Relaxed point defects in Sb2S11Ti4 (P-1)

Each is one defect in a periodic cell, named by the atoms that it adds and removes. Nearby atoms may have rearranged, and its site needn't be the most stable one. Unless it was free, the lattice is the bulk crystal's, which may come from another functional.

S in place of one Sb atom (S67Sb11Ti24, charge +1), loosely relaxed in r2SCAN+rVV10:
102
Lattice="10.137 -5.8784 -0.5241 10.1382 5.882 -0.481 -1.6379 1.0624 20.1503" pbc="T T T"
Sb 14.87 1.958 0.534
Sb 14.838 -1.912 0.585
Sb 11.36 -3.984 0.714
Sb 11.444 3.965 0.703
Sb 8.118 1.761 0.846
S 8.087 -1.952 1.283
S 13.613 3.584 1.855
S 13.37 -3.337 1.984
S 10.233 2.257 2.014
S 10.031 -2.261 2.066
S 14.539 0.064 2.052
S 6.993 -3.456 2.225
S 6.791 3.263 2.261
S 7.529 -0.263 2.357
S 0.672 -0.031 2.66
S 15.039 -1.917 4.947
S 16.693 1.022 4.891
S 11.663 -1.914 5.124
S 13.306 1.034 5.058
S 11.659 3.961 5.142
S 9.926 -4.846 5.211
S 9.929 1.014 5.225
S 8.282 -1.924 5.304
S 8.293 3.967 5.314
S 6.553 1.025 5.38
S 4.911 -1.916 5.461
S 3.169 1.012 5.559
Ti 16.733 -0.927 6.298
Ti 15.137 2.009 6.396
Ti 11.76 -3.873 6.543
Ti 13.35 -0.933 6.469
Ti 9.973 -0.925 6.647
Ti 11.764 2.01 6.564
Ti 8.386 -3.874 6.724
Ti 8.382 2.01 6.729
Ti 9.974 4.944 6.664
Ti 6.592 -0.937 6.812
Ti 5.004 2.005 6.889
Ti 3.212 -0.93 6.973
S 18.558 0.048 7.639
S 15.184 0.051 7.796
S 13.458 -2.883 7.87
S 13.455 2.991 7.898
S 10.08 -2.889 8.049
S 11.803 0.05 7.97
S 8.422 0.054 8.139
S 10.075 2.994 8.067
S 6.693 -2.886 8.216
S 6.694 2.988 8.224
S 5.042 0.052 8.302
S 1.667 0.05 8.473
S 16.972 1.014 10.656
S 13.596 1.017 10.821
S 11.942 -1.925 10.894
S 11.94 3.952 10.915
S 10.212 1.013 10.99
S 8.563 -1.932 11.06
S 8.562 3.955 11.086
S 5.182 -1.926 11.229
S 6.839 1.015 11.158
S 5.187 3.95 11.25
S 3.456 1.013 11.325
S 0.078 1.014 11.495
Ti 13.634 -0.944 12.228
Ti 15.425 1.994 12.157
Ti 12.043 2.001 12.32
Ti 10.257 -0.945 12.401
Ti 10.252 4.937 12.424
Ti 8.664 -3.881 12.471
Ti 8.667 1.992 12.495
Ti 6.876 -0.948 12.566
Ti 6.879 4.937 12.594
Ti 3.497 -0.944 12.735
Ti 5.288 2 12.658
Ti 1.909 1.99 12.828
S 15.467 0.052 13.569
S 12.089 0.033 13.731
S 13.726 2.981 13.665
S 10.348 -2.9 13.812
S 10.359 2.986 13.84
S 8.709 0.048 13.903
S 8.709 5.915 13.931
S 6.978 -2.898 13.986
S 6.97 2.979 14.005
S 5.331 0.031 14.065
S 1.951 0.048 14.238
S 3.601 2.986 14.171
S 17.977 1.11 16.628
S 15.153 -1.204 16.776
S 11.173 1.106 16.788
S 11.76 -2.502 16.938
S 11.778 4.706 17.011
S 8.382 -1.228 17.095
S 4.378 1.11 17.075
S 5.035 -2.486 17.215
S 8.424 3.381 17.156
Sb 10.535 -0.797 18.203
Sb 10.59 2.969 18.267
Sb 7.128 -2.84 18.445
Sb 3.852 -0.793 18.528
Sb 7.158 5.031 18.464
Sb 3.783 2.964 18.554

Ti in place of one S atom (S65Sb12Ti25, charge +2), loosely relaxed in r2SCAN+rVV10:
102
Lattice="10.137 -5.8784 -0.5241 10.1382 5.882 -0.481 -1.6379 1.0624 20.1503" pbc="T T T"
Sb 14.541 -1.987 0.578
Sb 14.724 1.88 0.552
Sb 11.438 4.139 0.699
Sb 7.706 -1.569 0.814
Sb 7.993 2.18 0.942
Sb 11.358 -4.598 1.186
S 10.082 -1.477 1.738
S 13.578 3.662 1.804
S 13.966 -0.01 1.97
S 6.645 3.845 2.119
S 6.776 -3.409 2.151
S 6.961 0.289 2.204
S 10.023 2.844 2.243
S 3.479 1.99 2.432
S 10.129 -4.769 3.377
Ti 9.999 -2.542 3.704
S 15.147 -1.974 4.917
S 16.837 0.977 4.864
S 11.806 -2.023 5.041
S 13.409 0.954 4.993
S 8.286 -2.054 5.192
S 10.025 0.907 5.154
S 11.654 3.888 5.156
S 6.631 0.95 5.332
S 8.418 3.886 5.318
S 4.915 -1.972 5.422
S 3.237 0.971 5.569
Ti 16.913 -1.012 6.252
Ti 13.613 -0.904 6.442
Ti 15.083 1.981 6.356
Ti 11.805 1.86 6.531
Ti 10.103 -0.988 6.596
Ti 12.052 -3.887 6.665
Ti 8.402 1.849 6.689
Ti 6.585 -0.912 6.779
Ti 10.108 4.592 6.805
Ti 8.165 -3.89 6.852
Ti 3.281 -1.009 6.942
Ti 5.122 1.978 6.875
S 18.665 0.014 7.57
S 15.249 0.003 7.788
S 10.165 -3.029 7.866
S 13.618 -2.91 7.917
S 11.857 -0.041 7.937
S 13.549 2.925 7.887
S 8.487 -0.051 8.094
S 10.168 2.804 8.148
S 6.797 2.93 8.225
S 6.731 -2.912 8.256
S 5.108 -0.012 8.299
S 1.669 0.008 8.421
S 17.017 0.958 10.643
S 13.634 0.957 10.811
S 11.983 -1.987 10.884
S 11.987 3.898 10.907
S 8.61 -1.986 11.049
S 10.256 0.954 10.983
S 6.881 0.957 11.146
S 8.608 3.897 11.076
S 5.226 -1.984 11.217
S 5.228 3.896 11.24
S 3.498 0.955 11.315
S 0.122 0.955 11.483
Ti 13.68 -1.008 12.229
Ti 15.465 1.933 12.154
Ti 12.083 1.926 12.322
Ti 10.301 -1.012 12.406
Ti 10.305 4.872 12.421
Ti 8.704 -3.952 12.467
Ti 8.708 1.933 12.495
Ti 6.926 -1.009 12.561
Ti 6.925 4.871 12.591
Ti 3.541 -1.01 12.738
Ti 5.326 1.924 12.654
Ti 1.949 1.932 12.829
S 15.51 -0.009 13.555
S 12.13 -0.02 13.731
S 13.772 2.924 13.651
S 10.392 -2.958 13.804
S 10.4 2.925 13.833
S 8.751 -0.012 13.895
S 8.752 5.86 13.919
S 7.017 -2.952 13.971
S 7.013 2.924 13.989
S 5.374 -0.021 14.061
S 1.994 -0.013 14.234
S 3.642 2.928 14.164
S 17.86 1.141 16.471
S 15.072 -1.184 16.765
S 11.11 1.036 16.936
S 11.682 -2.549 17.01
S 11.65 4.652 16.994
S 8.287 -1.216 17.091
S 4.334 1.091 17.159
S 8.309 3.354 17.165
S 4.92 -2.527 17.269
Sb 10.404 -0.883 18.292
Sb 10.445 2.969 18.319
Sb 7.08 -2.874 18.407
Sb 7.108 5.106 18.387
Sb 3.696 -0.832 18.53
Sb 3.74 3 18.593

Ti in place of one S atom (S65Sb12Ti25, charge +4, atomic moments summing to 1.6 μB), loosely relaxed in r2SCAN+rVV10:
102
Lattice="10.137 -5.8784 -0.5241 10.1382 5.882 -0.481 -1.6379 1.0624 20.1503" pbc="T T T"
Sb 14.73 -1.824 0.547
Sb 14.747 1.966 0.527
Sb 7.709 -1.624 0.646
Sb 11.35 3.771 0.714
Sb 7.892 2.036 0.764
Sb 11.313 -3.791 1.195
S 10.212 -1.573 1.738
S 13.481 3.604 1.847
S 10.108 2.111 1.933
S 6.836 -3.44 2.013
S 14.205 0.093 1.985
S 13.57 -3.414 2.053
S 6.97 0.163 2.093
S 6.821 3.773 2.099
S 10.259 -4.741 3.262
Ti 9.986 -2.581 3.829
S 16.834 0.937 4.92
S 15.117 -2.011 4.963
S 13.4 0.898 5.044
S 11.769 -2.079 5.137
S 10.006 0.829 5.221
S 11.63 3.845 5.181
S 8.277 -2.097 5.26
S 8.397 3.845 5.344
S 6.607 0.904 5.367
S 4.904 -2.018 5.457
S 3.194 0.933 5.62
Ti 16.908 -1.052 6.288
Ti 15.057 1.93 6.408
Ti 13.634 -0.974 6.51
Ti 11.793 1.812 6.557
Ti 10.083 -0.996 6.739
Ti 8.353 1.809 6.721
Ti 12.033 -3.939 6.765
Ti 6.545 -0.979 6.841
Ti 10.095 4.526 6.85
Ti 8.142 -3.929 6.941
Ti 5.104 1.91 6.907
Ti 3.257 -1.052 6.971
S 18.649 -0.053 7.616
S 15.253 -0.051 7.838
S 10.139 -3.095 7.95
S 13.513 2.865 7.917
S 13.622 -2.958 7.988
S 11.848 -0.09 7.997
S 8.445 -0.098 8.161
S 10.148 2.738 8.165
S 6.681 -2.96 8.315
S 5.06 -0.065 8.346
S 6.79 2.864 8.25
S 1.653 -0.063 8.479
S 16.997 0.96 10.64
S 13.614 0.959 10.807
S 11.962 -1.976 10.886
S 11.964 3.898 10.904
S 8.59 -1.982 11.049
S 10.237 0.954 10.98
S 6.863 0.962 11.141
S 8.585 3.901 11.07
S 5.203 -1.979 11.211
S 5.207 3.898 11.241
S 3.478 0.959 11.316
S 0.105 0.96 11.481
Ti 15.443 1.938 12.146
Ti 13.657 -0.999 12.231
Ti 12.063 1.94 12.317
Ti 10.286 -1.003 12.404
Ti 10.281 4.874 12.413
Ti 8.685 -3.94 12.459
Ti 8.685 1.934 12.488
Ti 6.903 -1.004 12.554
Ti 6.907 4.88 12.584
Ti 3.527 -1.004 12.729
Ti 5.304 1.938 12.65
Ti 1.924 1.937 12.823
S 15.49 0.002 13.548
S 13.753 2.928 13.648
S 12.109 -0.012 13.733
S 10.37 -2.958 13.802
S 10.38 2.929 13.829
S 8.729 -0.003 13.889
S 8.732 5.861 13.913
S 7 -2.945 13.965
S 6.99 2.928 13.988
S 5.353 -0.019 14.055
S 1.973 -0.007 14.226
S 3.622 2.934 14.162
S 17.891 1.187 16.369
S 15.082 -1.112 16.663
S 11.743 -2.292 16.815
S 11.727 4.816 16.878
S 8.349 3.419 17.02
S 5 -2.431 17.139
S 8.349 -1.092 17.065
S 4.401 1.203 17.068
S 11.327 1.199 17.336
Sb 10.433 3.283 18.23
Sb 7.135 -2.825 18.311
Sb 10.434 -0.898 18.322
Sb 7.102 5.152 18.271
Sb 3.806 -0.738 18.41
Sb 3.723 3.09 18.493

Ti in place of one S atom (S65Sb12Ti25, charge +3, atomic moments summing to 0.5 μB), loosely relaxed in r2SCAN+rVV10:
102
Lattice="10.137 -5.8784 -0.5241 10.1382 5.882 -0.481 -1.6379 1.0624 20.1503" pbc="T T T"
Sb 14.682 -1.85 0.538
Sb 14.635 1.964 0.515
Sb 7.607 -1.647 0.631
Sb 7.9 2.044 0.816
Sb 11.251 4.006 0.83
Sb 11.268 -3.854 1.21
S 10.213 -1.583 1.681
S 13.445 3.647 1.832
S 6.758 -3.466 1.993
S 13.546 -3.493 2.015
S 14.08 0.065 1.955
S 10.057 2.231 2.004
S 6.949 0.142 2.11
S 6.75 3.762 2.122
S 10.194 -4.653 3.358
Ti 9.991 -2.475 3.793
S 16.845 0.97 4.9
S 15.132 -1.983 4.951
S 13.4 0.93 5.023
S 11.795 -2.029 5.117
S 10.013 0.874 5.196
S 11.643 3.875 5.174
S 8.273 -2.058 5.256
S 8.408 3.868 5.343
S 4.912 -1.988 5.448
S 6.626 0.932 5.354
S 3.214 0.971 5.6
Ti 16.908 -1.022 6.274
Ti 15.067 1.966 6.392
Ti 13.616 -0.92 6.488
Ti 11.797 1.847 6.552
Ti 12.05 -3.905 6.728
Ti 10.089 -0.982 6.684
Ti 8.387 1.839 6.726
Ti 6.568 -0.932 6.816
Ti 10.107 4.565 6.836
Ti 8.151 -3.908 6.922
Ti 5.127 1.965 6.895
Ti 3.276 -1.021 6.955
S 18.663 -0.014 7.604
S 15.251 -0.005 7.819
S 10.149 -3.046 7.923
S 13.533 2.914 7.907
S 13.626 -2.915 7.967
S 11.856 -0.043 7.982
S 8.47 -0.052 8.151
S 10.165 2.788 8.17
S 6.797 2.918 8.247
S 6.702 -2.918 8.295
S 5.09 -0.016 8.322
S 1.665 -0.014 8.456
S 17.013 0.961 10.639
S 13.631 0.96 10.811
S 11.98 -1.976 10.885
S 11.983 3.9 10.904
S 8.608 -1.981 11.046
S 10.255 0.958 10.982
S 6.881 0.963 11.143
S 8.604 3.902 11.073
S 5.221 -1.978 11.212
S 5.225 3.899 11.24
S 3.496 0.961 11.314
S 0.122 0.959 11.479
Ti 15.461 1.935 12.149
Ti 13.675 -1 12.233
Ti 12.079 1.939 12.322
Ti 10.301 -1.005 12.405
Ti 10.301 4.876 12.418
Ti 8.701 -3.941 12.458
Ti 8.704 1.936 12.492
Ti 6.921 -1.004 12.556
Ti 6.925 4.878 12.588
Ti 3.542 -1.004 12.734
Ti 5.323 1.938 12.652
Ti 1.944 1.935 12.824
S 15.506 0 13.552
S 13.772 2.93 13.648
S 12.126 -0.015 13.732
S 10.387 -2.956 13.799
S 10.399 2.931 13.831
S 8.746 -0.005 13.89
S 8.749 5.864 13.912
S 7.018 -2.947 13.966
S 7.009 2.93 13.988
S 5.372 -0.019 14.055
S 1.99 -0.006 14.23
S 3.641 2.931 14.162
S 17.872 1.109 16.4
S 15.084 -1.201 16.718
S 11.718 -2.504 16.862
S 11.689 4.675 16.98
S 8.328 -1.195 17.052
S 4.398 1.099 17.114
S 11.218 1.064 17.087
S 8.363 3.343 17.089
S 4.973 -2.545 17.194
Sb 7.137 -2.901 18.338
Sb 10.453 -0.943 18.256
Sb 7.13 5.063 18.323
Sb 10.443 3.057 18.354
Sb 3.766 -0.841 18.451
Sb 3.72 2.996 18.535

Ti in place of one Sb atom (S66Sb11Ti25, charge +1), loosely relaxed in r2SCAN+rVV10:
102
Lattice="10.137 -5.8784 -0.5241 10.1382 5.882 -0.481 -1.6379 1.0624 20.1503" pbc="T T T"
Sb 14.885 -1.705 0.459
Sb 14.787 2.006 0.728
Sb 11.439 4.013 0.661
Ti 11.363 -3.647 0.764
Sb 7.905 -1.747 0.932
Sb 8.042 1.989 0.965
S 13.531 -3.578 1.396
S 10.269 -1.957 1.734
S 13.512 3.72 1.967
S 14.185 0.019 2.059
S 0.413 0.275 2.086
S 10.191 2.464 2.081
S 6.814 3.712 2.206
S 6.831 -3.448 2.314
S 7.37 0.111 2.404
S 16.681 1.018 4.899
S 15.031 -1.916 4.963
S 11.662 -1.904 5.118
S 13.305 1.045 5.07
S 11.655 3.976 5.146
S 9.923 -4.849 5.189
S 9.925 1.026 5.233
S 8.281 -1.911 5.296
S 8.283 3.965 5.326
S 6.547 1.041 5.419
S 4.913 -1.91 5.472
S 3.173 1.024 5.546
Ti 16.724 -0.926 6.311
Ti 15.139 2.013 6.406
Ti 11.755 -3.869 6.524
Ti 13.345 -0.93 6.476
Ti 9.97 -0.922 6.646
Ti 11.759 2.022 6.568
Ti 8.385 -3.87 6.71
Ti 8.379 2.013 6.743
Ti 9.969 4.949 6.663
Ti 6.594 -0.932 6.819
Ti 4.999 2.016 6.914
Ti 3.212 -0.92 6.976
S 18.559 0.058 7.638
S 15.177 0.056 7.811
S 13.44 -2.881 7.879
S 13.451 3.001 7.904
S 10.077 -2.89 8.042
S 11.798 0.057 7.975
S 8.426 0.055 8.149
S 10.075 3.005 8.077
S 6.698 -2.883 8.22
S 6.692 2.997 8.247
S 5.036 0.054 8.315
S 1.664 0.061 8.47
S 16.972 1.014 10.662
S 13.594 1.016 10.84
S 11.948 -1.923 10.909
S 11.949 3.951 10.934
S 10.222 1.019 10.998
S 8.567 -1.929 11.065
S 8.567 3.962 11.093
S 5.18 -1.924 11.237
S 6.839 1.019 11.162
S 3.457 1.012 11.34
S 5.183 3.952 11.264
S 0.085 1.012 11.503
Ti 15.426 1.994 12.161
Ti 13.632 -0.941 12.252
Ti 12.051 2.006 12.344
Ti 10.262 -0.937 12.402
Ti 10.259 4.937 12.435
Ti 8.666 -3.879 12.471
Ti 8.669 2 12.491
Ti 6.878 -0.945 12.564
Ti 6.878 4.938 12.6
Ti 5.291 2.003 12.666
Ti 3.504 -0.942 12.753
Ti 1.911 1.991 12.84
S 15.47 0.053 13.581
S 13.741 2.983 13.691
S 10.346 -2.897 13.815
S 12.086 0.037 13.759
S 8.714 0.057 13.901
S 10.358 2.981 13.854
S 8.711 5.916 13.932
S 6.978 -2.896 13.987
S 6.975 2.982 14.012
S 5.341 0.031 14.075
S 3.605 2.978 14.189
S 1.953 0.047 14.26
S 18.007 1.004 16.539
S 11.864 -2.69 16.829
S 8.405 -1.366 16.892
S 11.89 4.328 16.966
S 11.332 0.82 17.205
S 4.491 0.93 17.204
S 8.476 3.22 17.19
S 5.087 4.514 17.267
S 5.068 -2.754 17.654
Sb 10.459 -1.238 18.183
Sb 7.383 -2.953 18.446
Sb 10.573 2.852 18.419
Sb 7.22 4.936 18.431
Sb 3.857 2.861 18.595
Sb 3.79 -0.902 18.677

Sb in place of one S atom (S65Sb13Ti24, charge -1), loosely relaxed in r2SCAN+rVV10:
102
Lattice="10.137 -5.8784 -0.5241 10.1382 5.882 -0.481 -1.6379 1.0624 20.1503" pbc="T T T"
Sb 14.828 -1.852 0.498
Sb 14.759 1.913 0.581
Sb 11.374 4.014 0.745
Sb 11.513 -3.952 0.849
Sb 8.015 1.945 0.821
Sb 7.952 -1.828 0.924
S 13.531 3.595 1.858
S 14.192 -0.016 1.997
S 10.18 2.257 1.98
S 6.912 3.76 2.046
S 6.74 -3.509 2.226
S 7.111 0.138 2.18
Sb 10.448 -1.811 2.334
S 3.665 2.225 2.302
S 0.692 -0.001 2.727
S 15.045 -1.947 4.942
S 16.737 0.999 4.881
S 13.338 1.024 5.047
S 11.624 -1.945 5.137
S 9.968 -4.884 5.206
S 9.973 1.001 5.233
S 11.658 3.943 5.151
S 8.307 -1.935 5.281
S 8.296 3.942 5.32
S 6.6 1.013 5.393
S 4.913 -1.944 5.454
S 3.211 0.996 5.551
Ti 16.792 -0.972 6.274
Ti 13.422 -0.944 6.4
Ti 15.122 1.969 6.398
Ti 11.739 -3.924 6.562
Ti 11.729 1.98 6.585
Ti 8.351 -3.916 6.725
Ti 10.044 -0.95 6.663
Ti 8.359 1.979 6.739
Ti 10.049 4.924 6.655
Ti 6.689 -0.954 6.754
Ti 3.301 -0.973 6.942
Ti 4.967 1.961 6.916
S 18.554 0.022 7.633
S 13.5 -2.902 7.847
S 15.17 0.022 7.785
S 13.505 2.976 7.891
S 10.116 -2.918 8.037
S 11.823 0.034 7.968
S 8.421 0.034 8.149
S 10.116 2.971 8.075
S 6.731 -2.914 8.19
S 6.736 2.974 8.227
S 5.056 0.02 8.292
S 1.676 0.019 8.475
S 16.988 1.012 10.657
S 13.607 1.013 10.828
S 11.938 -1.93 10.899
S 11.94 3.949 10.924
S 10.23 1.008 10.999
S 8.562 -1.933 11.065
S 8.563 3.95 11.091
S 5.179 -1.929 11.233
S 6.856 1.008 11.161
S 3.47 1.008 11.329
S 5.182 3.947 11.251
S 0.095 1.008 11.499
Ti 13.666 -0.961 12.235
Ti 15.405 1.983 12.154
Ti 12.026 1.984 12.326
Ti 10.285 -0.961 12.41
Ti 10.286 4.919 12.431
Ti 8.646 -3.898 12.467
Ti 8.649 1.98 12.495
Ti 6.904 -0.964 12.571
Ti 6.909 4.918 12.592
Ti 3.525 -0.962 12.744
Ti 5.271 1.981 12.653
Ti 1.893 1.98 12.828
S 15.466 0.044 13.564
S 12.089 0.028 13.735
S 13.746 2.976 13.668
S 10.363 -2.906 13.813
S 10.372 2.979 13.843
S 8.704 0.04 13.906
S 8.705 5.912 13.925
S 6.991 -2.902 13.984
S 6.983 2.974 14
S 5.328 0.031 14.069
S 1.948 0.044 14.242
S 3.616 2.978 14.173
S 17.886 1.14 16.499
S 15.102 -1.215 16.756
S 11.133 1.073 16.855
S 11.731 -2.525 16.992
S 11.745 4.647 17.002
S 8.365 3.388 17.116
S 8.345 -1.198 17.219
S 4.4 1.076 17.197
S 4.989 -2.523 17.384
Sb 10.532 -0.827 18.3
Sb 10.505 2.972 18.282
Sb 7.133 5.078 18.395
Sb 7.152 -2.904 18.512
Sb 3.766 -0.811 18.647
Sb 3.774 2.981 18.611

Sb in place of one Ti atom (S66Sb13Ti23, charge +1), loosely relaxed in r2SCAN+rVV10:
102
Lattice="10.137 -5.8784 -0.5241 10.1382 5.882 -0.481 -1.6379 1.0624 20.1503" pbc="T T T"
Sb 14.841 -1.893 0.544
Sb 14.847 1.889 0.578
Sb 11.473 -3.988 0.726
Sb 11.458 3.988 0.738
Sb 8.084 -1.891 0.87
Sb 8.089 1.892 0.908
S 13.631 -3.578 1.849
S 13.621 3.59 1.849
S 10.244 -2.288 1.992
S 14.241 -0.014 2.004
S 10.248 2.298 2.036
S 6.878 -3.59 2.156
S 6.866 3.591 2.191
S 7.474 -0.015 2.327
S 0.722 -0.012 2.675
S 16.696 1.004 4.887
S 15.036 -1.911 4.955
S 13.3 1.031 5.04
S 11.685 -1.903 5.122
S 11.638 3.957 5.13
S 9.937 -4.853 5.198
S 9.929 1.021 5.24
S 8.342 -1.962 5.253
S 8.292 3.99 5.311
S 4.844 -1.928 5.438
S 6.546 1.121 5.387
S 3.157 1.037 5.575
Ti 16.74 -0.924 6.308
Ti 15.085 1.933 6.359
Ti 11.742 -3.884 6.546
Ti 13.347 -0.929 6.476
Ti 10.066 -0.919 6.642
Ti 11.755 2.04 6.566
Ti 8.407 -3.926 6.715
Ti 8.411 2.068 6.735
Ti 9.976 4.948 6.665
Sb 6.645 -0.923 6.785
Ti 4.947 2.097 6.944
Ti 3.148 -0.919 6.972
S 18.562 0.036 7.656
S 15.182 0.058 7.813
S 13.445 -2.868 7.909
S 13.448 2.987 7.892
S 10.076 -2.882 8.046
S 11.819 0.054 7.988
S 10.089 3.011 8.088
S 6.697 -2.946 8.22
S 8.48 0.097 8.176
S 6.704 3.007 8.248
S 4.981 0.073 8.326
S 1.648 0.068 8.496
S 16.974 1.013 10.661
S 13.599 1.015 10.827
S 11.942 -1.926 10.9
S 11.947 3.951 10.919
S 10.216 1.013 10.998
S 8.567 -1.931 11.068
S 8.565 3.952 11.09
S 5.184 -1.928 11.237
S 6.84 1.015 11.166
S 3.457 1.012 11.332
S 5.187 3.948 11.255
S 0.081 1.013 11.498
Ti 13.636 -0.948 12.242
Ti 15.428 1.994 12.169
Ti 12.049 1.997 12.333
Ti 10.258 -0.946 12.415
Ti 10.259 4.932 12.431
Ti 8.668 -3.883 12.48
Ti 8.668 1.992 12.507
Ti 6.878 -0.949 12.577
Ti 6.881 4.934 12.603
Ti 3.503 -0.948 12.748
Ti 5.29 1.995 12.67
Ti 1.911 1.99 12.841
S 15.468 0.048 13.573
S 12.091 0.033 13.737
S 13.73 2.979 13.672
S 10.352 -2.902 13.818
S 10.362 2.984 13.843
S 8.711 0.047 13.91
S 8.713 5.912 13.926
S 6.981 -2.898 13.99
S 6.972 2.98 14.009
S 5.332 0.031 14.074
S 1.952 0.045 14.243
S 3.602 2.983 14.179
S 17.92 1.074 16.459
S 11.164 1.075 16.803
S 11.774 -2.532 16.946
S 11.763 4.648 16.965
S 8.386 -1.233 17.104
S 4.404 1.079 17.136
S 8.393 3.348 17.136
S 5.016 -2.531 17.28
S 5.005 4.647 17.297
Sb 10.548 -0.83 18.222
Sb 10.552 2.954 18.254
Sb 7.176 -2.93 18.396
Sb 7.169 5.051 18.408
Sb 3.79 -0.83 18.55
Sb 3.797 2.954 18.595
